Relaxed structures from a DFT study of F on O's site in amorphous In-Ga oxide (In:Ga = 2:1)

They can include metastable forms and reference structures, such as a clean host or a free molecule. Learned potentials proposed many of the starting structures, and made any amorphous part.

A periodic cell (FGa24In48O107, charge +1), relaxed in r2SCAN:
180
Lattice="13.2038 0 0 0 13.2038 0 0 0 13.2038" pbc="T T T"
O 10.948 2.924 0.05
In 4.04 5.502 0.028
O 8.453 7.406 0.026
O 0.111 5.825 0.143
In 7.345 9.137 0.079
In 7.42 5.495 0.239
In 5.135 2.357 0.375
O 8.722 0.736 0.585
Ga 4.717 10.835 0.593
F 0.531 3.118 0.698
O 2.909 10.39 0.694
O 5.652 4.311 0.788
O 10.411 5.677 0.794
In 12.408 10.239 0.774
O 8.369 3.787 1.026
In 10.319 7.701 0.998
Ga 12.215 1.998 1.07
O 3.134 2.695 1.097
Ga 1.941 11.992 1.062
In 10.139 12.532 1.17
Ga 2.847 8.64 1.277
O 12.19 8.311 1.473
O 6.011 1.01 1.703
O 6.639 6.428 2.04
In 0.02 6.548 2.017
O 0.549 11.284 2.021
O 2.689 0.066 2.145
O 3.71 5.316 2.087
O 11.582 0.54 2.228
O 7.327 9.247 2.237
O 10.934 10.866 2.223
In 10.023 4.228 2.259
O 5.132 11.121 2.373
O 1.485 8.086 2.455
Ga 2.624 3.677 2.591
O 4.139 8.358 2.584
In 7.884 1.058 2.718
O 11.792 2.997 2.679
Ga 5.546 5.046 2.698
O 8.658 12.333 2.718
In 4.706 13.048 2.927
O 9.601 8.129 2.959
In 9.032 10.3 3.014
O 11.771 5.567 3.138
Ga 7.903 7.319 3.053
O 1.412 5.202 3.165
O 1.361 2.525 3.439
O 9.317 2.358 3.46
O 8.859 5.63 3.538
In 3.01 6.792 3.503
In 12.406 12.099 3.483
O 6.657 3.894 3.634
Ga 2.032 0.866 3.749
In 5.571 9.494 3.685
Ga 10.989 1.648 3.864
O 3.906 3.249 4.003
In 13.092 3.991 4.137
In 0.834 9.216 4.156
O 6.311 0.527 4.25
O 4.727 5.862 4.364
In 10.661 6.467 4.647
O 7.037 7.994 4.601
O 3.542 0.222 4.658
O 12.527 10.472 4.728
O 0.762 13.118 4.689
In 5.715 2.441 4.809
O 11.184 0.001 4.867
Ga 8.021 4.495 4.89
O 12.381 7.913 5.004
O 9.687 10.354 4.997
O 6.706 10.858 5.022
O 2.398 10.257 5.054
O 2.011 7.61 5.173
O 11.983 2.494 5.33
Ga 5.671 6.892 5.614
O 4.769 8.53 5.593
Ga 11.246 9.327 5.571
In 3.598 4.404 5.732
O 12.238 5.235 5.734
Ga 6.839 12.594 5.668
O 7.485 2.953 5.904
O 9.581 4.94 5.873
O 8.433 0.301 5.953
O 1.566 4.567 6.025
O 9.81 7.887 6.048
In 7.971 9.416 5.989
O 7.088 5.733 6.115
In 2.476 12.114 6.103
In 0.514 6.605 6.207
Ga 3.14 9.022 6.339
In 9.985 12.139 6.306
In 12.733 0.7 6.354
O 4.831 2.877 6.728
In 11.114 3.881 6.907
O 4.64 5.798 6.957
Ga 8.298 1.816 7.165
O 11.247 10.176 7.225
O 5.958 13.086 7.249
In 8.808 6.473 7.344
O 3.058 0.507 7.413
O 3.374 10.603 7.39
O 8.497 11.026 7.367
O 0.748 12.352 7.399
O 0.706 1.921 7.635
O 10.039 2.291 7.611
Ga 1.186 3.698 7.624
Ga 4.686 1.189 7.662
In 6.183 4.442 7.76
O 2.606 7.93 7.789
O 11.295 12.975 7.78
O 7.862 8.42 7.881
O 0.023 7.047 8.117
O 10.243 5.232 8.416
O 7.441 3.023 8.542
O 12.749 4.091 8.451
In 12.554 11.305 8.535
O 2.595 4.329 8.618
In 9.726 9.596 8.599
O 8.271 0.552 8.734
In 3.708 6.321 8.752
In 1.598 0.467 8.948
O 7.51 5.763 8.884
In 7.22 11.926 8.862
Ga 1.252 8.048 9.144
O 5.775 10.386 9.073
Ga 3.94 10.658 9.094
In 10.284 1.071 9.313
Ga 6.842 8.867 9.443
O 4.863 1.706 9.452
In 11.869 6.074 9.456
O 0.612 9.771 9.473
O 10.46 7.903 9.606
O 5.065 4.851 9.672
O 5.336 7.64 9.651
O 3.115 12.283 9.831
In 8.895 4.471 9.896
Ga 13.153 3.027 10.03
O 8.299 10.382 10.018
O 11.127 10.597 9.951
In 7.024 1.739 10.119
O 12.017 1.676 10.32
In 3.559 3.352 10.263
O 2.524 7.109 10.298
O 0.194 12.494 10.294
O 1.611 2.162 10.424
Ga 6.386 6.146 10.513
O 9.106 2.542 10.649
O 3.298 9.857 10.636
O 13.139 7.292 10.671
O 6.486 12.884 10.675
O 7.649 7.83 10.803
In 12.187 9.075 10.934
O 12.946 4.589 10.973
In 4.41 0.024 11.122
O 10.286 5.765 11.136
In 1.623 11.084 11.14
O 10.258 13.118 11.059
Ga 9.444 7.494 11.202
O 7.502 4.908 11.445
Ga 12.122 0.109 11.518
In 4.182 8.186 11.471
In 9.739 11.101 11.469
In 1.314 6.054 11.712
O 3.871 1.867 11.92
O 2.814 4.573 11.861
O 6.792 1.852 12.238
O 5.466 6.588 12.167
O 10.418 8.854 12.222
O 0.368 9.892 12.307
In 11.626 4.815 12.589
O 2.179 12.685 12.568
In 8.905 2.533 12.707
In 1.874 1.722 12.775
O 5.392 9.448 12.822
O 11.378 11.752 12.832
In 7.101 12.93 12.814
O 13.052 0.908 12.955
O 8.247 11.098 13.012
O 5.076 12.427 12.987
O 2.893 7.419 13.092

A periodic cell (FGa24In48O107, charge +1), relaxed in HSE06:
180
Lattice="13.2038 0 0 0 13.2038 0 0 0 13.2038" pbc="T T T"
In 4.019 5.51 0.046
O 0.121 5.782 0.129
O 8.392 7.423 0.055
In 7.317 9.15 0.101
In 7.387 5.513 0.239
In 5.135 2.363 0.393
O 8.715 0.701 0.547
Ga 4.715 10.86 0.612
F 0.525 3.057 0.724
O 2.912 10.412 0.738
O 5.636 4.321 0.795
O 10.445 5.671 0.799
In 12.417 10.259 0.836
In 10.283 7.688 0.896
Ga 12.172 1.993 1.039
O 8.376 3.828 1.005
O 3.129 2.711 1.096
Ga 1.946 12.004 1.099
In 10.141 12.515 1.172
O 12.167 8.285 1.302
Ga 2.826 8.656 1.305
O 5.969 1.063 1.774
In 13.197 6.556 1.979
O 0.537 11.329 2.037
O 3.719 5.329 2.102
O 6.646 6.432 2.053
O 2.687 0.086 2.173
O 11.573 0.545 2.207
O 7.301 9.286 2.248
In 9.996 4.253 2.267
O 10.948 10.887 2.277
O 5.107 11.147 2.396
O 1.438 8.098 2.467
Ga 2.639 3.672 2.61
O 4.092 8.378 2.631
In 7.864 1 2.707
O 11.75 3.013 2.652
Ga 5.544 5.073 2.721
O 8.634 12.296 2.669
O 9.591 8.153 2.861
Ga 7.915 7.336 3.039
In 9.043 10.283 3.008
In 4.689 13.063 2.973
O 1.406 5.191 3.137
O 11.786 5.596 3.149
O 9.297 2.304 3.397
O 1.386 2.533 3.486
In 2.985 6.782 3.507
In 12.394 12.091 3.511
O 8.893 5.653 3.567
O 6.675 3.978 3.685
In 5.571 9.5 3.681
Ga 2.01 0.853 3.78
Ga 10.969 1.639 3.837
O 3.953 3.257 4.002
In 13.077 3.982 4.089
In 0.837 9.176 4.226
O 6.297 0.54 4.285
O 4.712 5.89 4.385
O 7.035 8.004 4.58
O 3.499 0.171 4.685
In 10.688 6.452 4.689
O 12.513 10.428 4.703
O 0.724 13.119 4.698
In 5.785 2.481 4.806
O 11.164 13.199 4.856
Ga 8.032 4.582 4.955
O 9.665 10.351 4.992
O 6.676 10.866 5.039
O 12.378 7.891 5.057
O 2.366 10.236 5.133
O 2.004 7.58 5.178
O 11.969 2.479 5.295
Ga 5.684 6.904 5.633
O 4.786 8.539 5.615
Ga 11.226 9.317 5.578
In 3.649 4.408 5.726
O 12.28 5.186 5.723
Ga 6.828 12.595 5.69
O 7.542 2.983 5.901
O 9.609 5.003 5.926
O 8.424 0.295 5.966
O 1.638 4.589 6.049
O 9.81 7.904 6.042
In 7.944 9.422 5.971
O 7.109 5.781 6.168
In 0.53 6.565 6.217
In 2.49 12.097 6.15
In 12.725 0.699 6.349
In 9.98 12.14 6.296
Ga 3.169 9.023 6.377
O 4.875 2.875 6.719
In 11.123 3.859 6.893
O 4.655 5.789 6.981
Ga 8.311 1.824 7.16
O 11.245 10.2 7.212
O 8.496 11.031 7.348
O 5.969 13.088 7.276
O 3.399 10.599 7.434
O 0.757 12.347 7.413
O 3.094 0.486 7.451
In 8.91 6.554 7.482
O 0.745 1.907 7.589
O 10.061 2.259 7.584
Ga 1.229 3.682 7.605
Ga 4.71 1.206 7.671
In 6.219 4.483 7.778
O 2.609 7.913 7.791
O 7.759 8.44 7.827
O 11.308 12.955 7.765
O 0.028 7.032 8.118
O 12.796 4.078 8.418
O 7.446 3.028 8.542
O 10.273 5.107 8.45
In 12.567 11.282 8.535
In 9.716 9.621 8.562
O 8.281 0.56 8.739
O 2.599 4.318 8.653
In 3.695 6.303 8.766
In 1.611 0.472 8.937
O 7.542 5.769 8.916
In 7.243 11.925 8.86
Ga 1.249 8.051 9.126
O 5.79 10.402 9.123
Ga 3.96 10.674 9.134
In 10.286 1.059 9.288
O 10.164 7.715 9.269
In 11.861 6.053 9.425
Ga 6.787 8.834 9.398
O 4.878 1.725 9.467
O 0.644 9.77 9.501
O 5.073 4.856 9.677
O 5.29 7.63 9.663
In 8.891 4.447 9.919
O 11.175 10.468 9.937
O 3.142 12.299 9.877
Ga 13.177 3.046 9.999
O 8.357 10.427 9.989
In 7.037 1.746 10.117
O 12.027 1.7 10.248
In 3.565 3.359 10.281
O 2.481 7.109 10.297
O 0.229 12.492 10.275
O 1.611 2.159 10.414
Ga 6.372 6.147 10.526
O 9.088 2.52 10.674
O 13.062 7.291 10.669
O 3.307 9.866 10.665
O 6.501 12.899 10.655
O 7.605 7.856 10.787
O 12.926 4.597 10.946
Ga 9.414 7.485 11.024
In 12.303 9.122 11.043
O 10.365 13.053 10.99
In 4.45 0.07 11.119
O 10.282 5.785 11.105
In 1.67 11.129 11.167
Ga 12.172 0.177 11.432
In 9.775 11.06 11.443
O 7.501 4.927 11.456
In 4.165 8.189 11.498
In 1.284 6.038 11.685
O 3.865 1.88 11.934
O 2.819 4.605 11.854
O 10.407 8.754 12.052
O 6.776 1.835 12.243
O 5.436 6.585 12.17
O 0.427 9.975 12.372
In 11.609 4.821 12.564
O 2.173 12.71 12.613
In 8.88 2.53 12.73
In 1.88 1.705 12.8
In 7.128 12.893 12.752
O 13.025 0.905 12.915
O 5.367 9.452 12.86
O 11.297 11.632 12.866
O 8.236 11.066 12.953
O 5.109 12.43 12.973
O 2.892 7.44 13.117
O 10.941 2.92 13.194

A periodic cell (Ga24In48O108), relaxed in r2SCAN:
180
Lattice="13.2038 0 0 0 13.2038 0 0 0 13.2038" pbc="T T T"
O 12.107 0.304 0.01
In 2.219 1.576 0.093
O 10.947 2.925 0.116
In 4.081 5.535 0.065
O 8.331 7.415 0.13
In 7.21 9.086 0.148
O 0.105 5.717 0.194
In 7.579 5.436 0.326
In 5.355 2.436 0.394
O 8.815 0.63 0.523
O 0.585 2.626 0.471
Ga 4.669 10.872 0.576
O 10.205 5.584 0.699
O 2.877 10.386 0.715
O 5.723 4.402 0.803
In 10.274 7.631 0.854
In 12.427 10.17 0.969
Ga 12.254 1.909 1.084
O 8.326 3.608 1.112
In 10.413 12.581 1.119
Ga 1.876 11.896 1.194
O 12.168 8.184 1.307
Ga 2.863 8.633 1.293
O 3.491 2.656 1.41
O 6.145 0.894 1.599
In 0.057 6.549 2.035
O 2.623 0.13 2.1
O 3.756 5.354 2.141
O 6.666 6.468 2.067
In 10.033 4.179 2.27
O 7.318 9.306 2.299
O 0.633 11.11 2.275
O 11.105 10.934 2.444
O 5.087 11.173 2.357
O 11.705 0.553 2.478
O 1.481 8.108 2.471
O 4.139 8.386 2.618
O 8.805 12.327 2.642
In 7.994 1.014 2.677
O 11.802 3.025 2.686
Ga 2.74 3.731 2.732
Ga 5.585 5.132 2.76
O 9.636 8.168 2.857
In 4.73 13.123 2.882
Ga 7.934 7.387 3.034
In 9.129 10.319 2.97
O 11.753 5.591 3.082
O 1.449 5.248 3.212
O 9.354 2.328 3.508
O 1.423 2.582 3.477
O 8.887 5.66 3.533
In 3.033 6.831 3.567
O 6.679 3.958 3.675
In 5.573 9.546 3.696
In 12.442 12.097 3.66
Ga 2.049 0.913 3.783
Ga 11.039 1.655 3.919
In 13.098 4.01 4.107
O 6.346 0.588 4.21
O 3.934 3.308 4.175
In 0.9 9.303 4.157
O 4.755 5.923 4.424
O 3.579 0.245 4.612
In 10.678 6.481 4.632
O 7.059 8.013 4.601
In 5.773 2.491 4.849
O 0.833 13.142 4.765
Ga 8.053 4.57 4.93
O 12.395 7.926 4.947
O 12.642 10.499 4.947
O 11.215 0.012 5.024
O 2.51 10.295 5.041
O 9.716 10.356 4.992
O 6.698 10.899 5.012
O 2.025 7.681 5.209
O 12.034 2.509 5.341
O 4.804 8.566 5.636
Ga 11.274 9.326 5.592
Ga 6.845 12.631 5.634
O 12.265 5.247 5.707
Ga 5.737 6.939 5.665
O 8.451 0.296 5.933
O 7.542 2.99 5.926
In 3.64 4.463 5.874
O 9.629 4.981 5.885
O 9.841 7.908 6.046
In 7.978 9.427 5.952
O 1.599 4.642 6.058
In 2.48 12.123 6.11
O 7.144 5.769 6.17
In 0.519 6.635 6.201
In 12.734 0.695 6.424
Ga 3.164 9.037 6.377
In 9.995 12.123 6.356
O 4.903 2.902 6.798
In 11.144 3.856 6.878
O 4.712 5.858 7.023
Ga 8.34 1.807 7.144
O 11.235 10.185 7.247
O 5.982 13.112 7.232
O 3.126 0.465 7.421
O 3.315 10.609 7.449
O 8.487 11.018 7.353
O 0.799 1.92 7.528
In 8.93 6.527 7.47
O 0.754 12.332 7.455
O 10.097 2.218 7.57
Ga 1.229 3.703 7.625
Ga 4.722 1.213 7.678
In 6.249 4.48 7.805
O 2.59 7.938 7.824
O 7.739 8.414 7.805
O 11.312 12.931 7.868
O 0 7.061 8.12
O 10.282 5.056 8.427
O 12.801 4.056 8.454
O 7.496 3.016 8.564
O 2.672 4.352 8.577
In 9.703 9.553 8.551
In 12.544 11.256 8.601
O 8.286 0.523 8.702
In 3.719 6.339 8.794
In 7.193 11.907 8.831
In 1.63 0.475 8.919
O 7.562 5.752 8.94
O 5.728 10.4 9.092
Ga 3.899 10.67 9.146
O 10.14 7.619 9.203
Ga 1.217 8.05 9.175
In 10.286 1.028 9.307
In 11.886 6.004 9.435
Ga 6.8 8.847 9.405
O 4.883 1.71 9.489
O 0.621 9.777 9.578
O 5.095 4.847 9.715
O 5.296 7.65 9.655
In 8.905 4.385 9.905
O 8.246 10.305 9.938
O 3.095 12.313 9.912
O 11.099 10.391 9.973
In 7.083 1.701 10.114
Ga 0.021 3.028 10.062
O 1.683 2.187 10.217
In 3.543 3.37 10.309
O 2.478 7.1 10.327
O 0.178 12.496 10.314
O 12.012 1.724 10.362
Ga 6.405 6.138 10.57
O 9.147 2.453 10.665
O 13.082 7.295 10.691
O 3.267 9.881 10.693
O 6.522 12.878 10.661
O 7.611 7.782 10.779
O 12.966 4.599 10.97
Ga 9.409 7.353 10.953
O 10.308 12.919 10.962
In 4.479 0.119 11.061
O 10.318 5.675 11.068
In 12.257 9.114 11.15
In 1.625 11.145 11.218
Ga 12.083 0.151 11.416
In 9.591 10.963 11.441
O 7.55 4.899 11.5
In 4.133 8.179 11.475
In 1.292 6.031 11.753
O 2.85 4.604 11.905
O 3.919 1.89 12.032
O 10.398 8.51 12.015
O 6.856 1.825 12.224
O 5.431 6.627 12.151
O 0.407 9.987 12.462
In 11.626 4.757 12.604
In 8.973 2.454 12.733
O 1.909 12.701 12.741
O 5.253 9.388 12.914
O 7.971 10.993 12.866
O 4.984 12.444 12.933
In 7.072 12.895 12.88
O 10.897 11.007 13.02
O 2.851 7.397 13.126

A periodic cell (FGa24In48O107, charge -1), relaxed in r2SCAN:
180
Lattice="13.2038 0 0 0 13.2038 0 0 0 13.2038" pbc="T T T"
In 4.06 5.526 0.026
In 7.35 9.101 0.024
O 10.997 2.903 0.058
O 0.057 5.697 0.098
O 8.528 7.452 0.088
In 5.236 2.426 0.329
In 7.642 5.418 0.309
O 8.767 0.674 0.506
O 9.988 5.425 0.54
Ga 4.699 10.826 0.577
O 2.894 10.379 0.707
O 5.712 4.381 0.761
In 12.381 10.197 0.785
Ga 1.9 11.988 1.002
F 0.542 3.001 1.062
Ga 12.187 1.964 1.153
O 3.279 2.687 1.209
O 8.279 3.494 1.158
In 10.359 7.393 1.171
O 12.211 8.199 1.152
In 10.169 12.518 1.162
Ga 2.804 8.634 1.309
O 6.051 0.987 1.613
In 0.092 6.484 1.964
O 6.692 6.458 1.961
O 0.51 11.309 1.975
O 2.7 0.048 2.079
O 3.725 5.315 2.097
O 7.294 9.274 2.219
O 10.927 10.856 2.245
O 11.509 0.57 2.334
In 9.979 4.182 2.279
O 5.126 11.133 2.352
O 1.449 8.051 2.495
In 7.899 1.166 2.616
O 4.09 8.368 2.615
Ga 2.723 3.671 2.688
Ga 5.592 5.132 2.698
O 11.427 5.96 2.685
O 8.644 12.393 2.689
O 11.761 3.078 2.76
In 4.747 13.077 2.867
Ga 7.863 7.415 3.011
O 9.579 8.187 2.985
In 8.982 10.352 2.993
O 1.38 5.142 3.137
O 1.486 2.434 3.481
O 9.293 2.371 3.547
O 8.811 5.659 3.494
In 12.388 12.054 3.483
O 6.679 3.94 3.637
In 3.029 6.751 3.573
Ga 2.049 0.74 3.711
In 5.537 9.519 3.677
Ga 10.944 1.637 3.913
O 6.305 0.636 4.221
O 3.886 3.383 4.209
In 0.059 3.78 4.226
O 4.851 5.983 4.276
In 0.793 9.068 4.281
In 10.607 6.523 4.549
O 3.557 0.096 4.602
O 7.024 8.054 4.575
O 12.508 10.411 4.696
O 0.756 13.046 4.657
In 5.726 2.546 4.847
Ga 8.031 4.583 4.918
O 11.165 13.148 4.888
O 12.319 7.873 5.036
O 9.644 10.393 4.973
O 6.684 10.926 4.982
O 2.351 10.179 5.091
O 1.958 7.457 5.24
O 11.961 2.423 5.331
O 12.167 5.203 5.328
Ga 5.704 6.919 5.607
O 4.777 8.56 5.597
Ga 11.192 9.323 5.556
Ga 6.834 12.668 5.62
O 9.609 5.024 5.846
O 8.431 0.352 5.961
O 7.5 3.051 5.973
O 1.414 4.371 6.016
O 9.771 7.95 6.03
In 7.928 9.458 5.963
In 3.458 4.298 6.091
In 2.481 12.081 6.081
O 7.157 5.824 6.152
In 0.421 6.369 6.248
In 12.691 0.624 6.321
In 9.964 12.15 6.331
Ga 3.17 9.035 6.367
O 4.904 2.86 6.807
In 11.141 3.912 6.806
O 4.693 5.83 6.917
Ga 8.351 1.858 7.187
O 11.217 10.243 7.175
O 5.967 13.083 7.236
O 3.044 0.55 7.321
O 8.469 11.055 7.347
O 3.426 10.643 7.373
O 0.75 12.289 7.361
O 0.538 1.88 7.537
In 8.902 6.591 7.464
O 10.105 2.299 7.594
Ga 4.689 1.162 7.672
In 6.281 4.502 7.737
O 2.681 8 7.827
O 7.744 8.471 7.832
O 11.296 12.967 7.818
Ga 1.121 3.58 7.906
O 12.776 4.534 8.048
O 13.156 7.273 8.012
O 2.756 4.439 8.314
O 10.216 5.138 8.383
In 9.707 9.623 8.541
In 12.552 11.291 8.541
O 7.512 3.083 8.595
O 8.33 0.589 8.744
In 3.786 6.404 8.735
In 1.551 0.495 8.832
In 7.23 11.972 8.845
O 7.53 5.829 8.937
Ga 1.254 8.079 9.082
O 5.779 10.441 9.082
Ga 3.959 10.715 9.088
In 10.419 1.147 9.339
In 11.888 6.04 9.326
O 10.151 7.728 9.263
O 4.915 1.702 9.442
Ga 6.829 8.91 9.436
O 0.655 9.793 9.496
O 5.119 4.893 9.647
O 5.334 7.689 9.649
O 1.784 2.456 9.704
O 3.127 12.345 9.78
In 8.902 4.472 9.89
O 11.155 10.488 9.901
O 8.299 10.405 9.971
In 7.065 1.732 10.106
In 3.655 3.409 10.182
O 2.482 7.118 10.266
O 0.207 12.496 10.279
O 12.176 1.671 10.463
Ga 6.413 6.192 10.555
O 13.073 7.261 10.617
O 3.325 9.911 10.634
O 9.21 2.559 10.66
O 6.477 12.896 10.66
O 12.983 4.511 10.886
O 7.621 7.901 10.859
Ga 0.383 2.735 10.975
O 10.345 5.814 11.037
In 12.294 9.104 11.006
O 10.315 13.061 10.996
In 4.382 0.078 11.132
Ga 9.455 7.518 11.069
In 1.658 11.141 11.116
In 9.748 11.032 11.433
O 7.551 4.952 11.487
In 4.133 8.209 11.473
Ga 12.13 0.071 11.577
In 1.273 6.021 11.659
O 2.859 4.626 11.795
O 3.931 1.958 11.9
O 10.413 8.854 11.99
O 5.403 6.634 12.116
O 6.861 1.855 12.205
O 0.441 9.953 12.34
In 11.562 4.788 12.482
O 2.22 12.707 12.536
In 8.966 2.487 12.702
O 5.377 9.431 12.83
O 11.317 11.631 12.819
In 7.104 12.895 12.781
In 1.928 1.821 12.937
O 8.227 11.064 12.969
O 5.075 12.408 12.957
O 2.841 7.415 13.113
O 12.908 0.702 13.162

A periodic cell (FGa24In48O107, charge -1), relaxed in HSE06:
180
Lattice="13.2038 0 0 0 13.2038 0 0 0 13.2038" pbc="T T T"
O 11.042 2.96 0.008
In 4.04 5.549 0.055
O 0.228 5.574 0.147
In 7.213 9.154 0.137
In 7.424 5.506 0.246
O 8.288 7.456 0.176
In 5.212 2.407 0.38
O 8.772 0.691 0.491
O 10.376 5.689 0.616
Ga 4.657 10.923 0.57
O 2.86 10.481 0.733
O 5.664 4.358 0.801
In 10.266 7.712 0.762
In 12.454 10.222 0.898
O 8.416 3.799 0.998
In 10.272 12.497 1.038
Ga 11.997 1.798 1.138
O 12.197 8.212 1.137
Ga 1.901 12.101 1.121
O 3.207 2.833 1.175
Ga 2.826 8.714 1.29
F 0.603 1.6 1.453
O 6.044 1.015 1.683
In 0.047 6.564 1.906
O 3.748 5.408 2.117
O 6.627 6.461 2.054
O 0.54 11.367 2.078
O 2.767 0.121 2.179
In 10.065 4.334 2.19
O 7.306 9.313 2.271
O 5.127 11.177 2.345
O 11.052 10.932 2.359
O 11.375 0.542 2.461
O 1.43 8.148 2.453
O 8.643 12.255 2.501
In 7.948 0.978 2.634
O 11.722 3.035 2.638
O 4.08 8.443 2.631
Ga 2.722 3.762 2.701
Ga 5.553 5.125 2.766
O 9.633 8.202 2.771
O 11.756 5.644 2.989
Ga 7.93 7.402 2.962
In 9.116 10.309 2.957
In 4.739 13.086 2.96
O 1.419 5.245 3.122
O 9.235 2.342 3.466
O 8.913 5.716 3.479
In 3.001 6.848 3.528
In 12.388 12.138 3.566
O 1.527 2.654 3.673
O 6.72 4.011 3.673
In 5.583 9.541 3.659
Ga 2.044 0.911 3.757
Ga 10.889 1.674 3.93
O 4.06 3.367 4.037
In 13.082 3.987 4.034
O 6.348 0.587 4.243
In 0.843 9.2 4.24
O 4.723 5.949 4.396
O 7.055 8.03 4.548
In 10.71 6.507 4.582
O 3.544 0.216 4.666
O 0.766 13.166 4.681
In 5.847 2.521 4.818
O 12.57 10.487 4.781
Ga 8.084 4.608 4.89
O 11.187 0.01 5
O 12.371 7.935 4.991
O 9.671 10.386 4.964
O 6.673 10.914 5.01
O 2.413 10.263 5.087
O 1.998 7.612 5.196
O 11.946 2.52 5.269
O 12.276 5.254 5.529
Ga 11.235 9.353 5.547
Ga 5.727 6.941 5.623
O 4.813 8.58 5.601
Ga 6.862 12.635 5.657
In 3.631 4.432 5.805
O 9.661 5.016 5.809
O 7.562 3.041 5.948
In 7.95 9.448 5.917
O 8.458 0.322 5.952
O 9.816 7.94 5.984
O 1.643 4.622 6.119
O 7.162 5.806 6.122
In 2.48 12.128 6.094
In 0.532 6.517 6.224
In 12.721 0.734 6.351
Ga 3.198 9.066 6.363
In 10.003 12.15 6.366
O 4.904 2.897 6.728
In 11.166 3.905 6.825
O 4.722 5.831 6.976
Ga 8.363 1.84 7.162
O 11.222 10.258 7.179
O 5.993 13.117 7.24
O 8.475 11.049 7.321
O 3.122 0.478 7.395
In 8.922 6.564 7.417
O 3.37 10.642 7.423
O 0.744 12.339 7.395
O 0.728 1.955 7.472
Ga 4.72 1.218 7.646
O 10.111 2.279 7.58
In 6.273 4.498 7.744
Ga 1.186 3.712 7.773
O 2.675 7.975 7.798
O 7.716 8.447 7.756
O 11.329 12.976 7.848
O 12.753 4.39 8.14
O 0.009 7.206 8.059
O 10.216 5.102 8.355
In 9.706 9.585 8.481
O 7.494 3.05 8.568
O 2.662 4.449 8.615
In 12.549 11.28 8.572
O 8.317 0.565 8.716
In 1.592 0.504 8.825
In 3.738 6.354 8.756
In 7.211 11.948 8.821
O 7.552 5.786 8.882
O 10.13 7.657 9.09
Ga 1.278 8.11 9.079
O 5.751 10.431 9.088
Ga 3.925 10.711 9.133
In 10.357 1.107 9.304
In 11.93 5.957 9.304
O 4.932 1.735 9.435
Ga 6.807 8.87 9.371
O 0.629 9.779 9.532
O 5.129 4.884 9.656
O 5.294 7.677 9.664
In 8.895 4.408 9.839
O 8.263 10.32 9.881
O 11.124 10.363 9.906
O 3.113 12.335 9.874
O 1.848 2.217 9.96
In 7.088 1.729 10.108
In 3.631 3.407 10.222
O 2.461 7.152 10.279
O 0.172 12.46 10.289
O 12.125 1.673 10.416
Ga 6.409 6.169 10.517
O 6.499 12.915 10.628
O 9.168 2.499 10.658
O 12.994 7.207 10.685
O 7.633 7.794 10.728
O 3.28 9.906 10.671
Ga 9.437 7.365 10.822
O 13.023 4.488 10.894
O 10.29 12.89 10.872
Ga 0.344 2.698 11.002
O 10.331 5.691 10.958
In 4.439 0.161 11.052
In 12.287 9.082 11.077
In 1.652 11.187 11.206
Ga 12.042 0.072 11.395
O 7.555 4.946 11.443
In 9.615 10.925 11.364
In 4.133 8.205 11.478
In 1.284 5.996 11.622
O 2.888 4.652 11.816
O 3.945 1.955 11.95
O 10.372 8.531 11.915
O 5.435 6.613 12.146
O 6.843 1.862 12.22
O 0.398 10.005 12.374
In 11.642 4.843 12.466
O 1.977 12.811 12.647
In 8.97 2.525 12.713
O 8.007 11.031 12.802
In 7.087 12.926 12.775
In 1.947 1.919 12.924
O 5.263 9.446 12.894
O 10.906 11 12.937
O 5.036 12.475 12.906
O 2.882 7.469 13.127
O 11.964 0.293 13.188
